Relaxed crystal structures

LiCuAl2 (Fm-3m), relaxed in r2SCAN:
{"group": "Fm-3m", "cell": {"a": 5.984}, "sites": [["Cu", "4a", 0, 0, 0], ["Li", "4b", 0.5, 0.5, 0.5], ["Al", "8c", 0.25, 0.25, 0.25]]}

Li2CuN (P6/mmm), relaxed in r2SCAN:
{"group": "P6/mmm", "cell": {"a": 3.69, "c": 3.643}, "sites": [["N", "1a", 0, 0, 0], ["Cu", "1b", 0, 0, 0.5], ["Li", "2c", "1/3", "2/3", 0]]}

Li2CuN (P-3m1), relaxed in r2SCAN:
{"group": "P-3m1", "cell": {"a": 3.673, "c": 3.649}, "sites": [["N", "1a", 0, 0, 0], ["Cu", "1b", 0, 0, 0.5], ["Li", "2d", "1/3", "2/3", 0.0862]]}

LiCuBeSi (F-43m), relaxed in r2SCAN:
{"group": "F-43m", "cell": {"a": 5.621}, "sites": [["Si", "4a", 0, 0, 0], ["Li", "4b", 0.5, 0.5, 0.5], ["Cu", "4c", 0.25, 0.25, 0.25], ["Be", "4d", 0.75, 0.75, 0.75]]}

TiCuH (P4/mmm), relaxed in r2SCAN:
{"group": "P4/mmm", "cell": {"a": 2.83, "c": 3.725}, "sites": [["Ti", "1a", 0, 0, 0], ["Cu", "1d", 0.5, 0.5, 0.5], ["H", "1c", 0.5, 0.5, 0]]}

CaCuSiH (P-6m2), relaxed in r2SCAN:
{"group": "P-6m2", "cell": {"a": 4.266, "c": 3.597}, "sites": [["Ca", "1a", 0, 0, 0], ["Cu", "1d", "1/3", "2/3", 0.5], ["Si", "1f", "2/3", "1/3", 0.5], ["H", "1c", "1/3", "2/3", 0]]}

Sc2CuH (I-4m2), relaxed in r2SCAN:
{"group": "I-4m2", "cell": {"a": 3.281, "c": 11.172}, "sites": [["Cu", "2a", 0, 0, 0], ["Sc", "4e", 0, 0, 0.3557], ["H", "2c", 0, 0.5, 0.25]]}

CuBe2B (Fm-3m), relaxed in r2SCAN:
{"group": "Fm-3m", "cell": {"a": 5.069}, "sites": [["B", "4a", 0, 0, 0], ["Cu", "4b", 0.5, 0.5, 0.5], ["Be", "8c", 0.25, 0.25, 0.25]]}

CuBe2Al (Fm-3m), relaxed in r2SCAN:
{"group": "Fm-3m", "cell": {"a": 5.534}, "sites": [["Al", "4a", 0, 0, 0], ["Cu", "4b", 0.5, 0.5, 0.5], ["Be", "8c", 0.25, 0.25, 0.25]]}

ScCuBe (P-6m2), relaxed in r2SCAN:
{"group": "P-6m2", "cell": {"a": 3.977, "c": 3.209}, "sites": [["Sc", "1a", 0, 0, 0], ["Cu", "1d", "1/3", "2/3", 0.5], ["Be", "1f", "2/3", "1/3", 0.5]]}
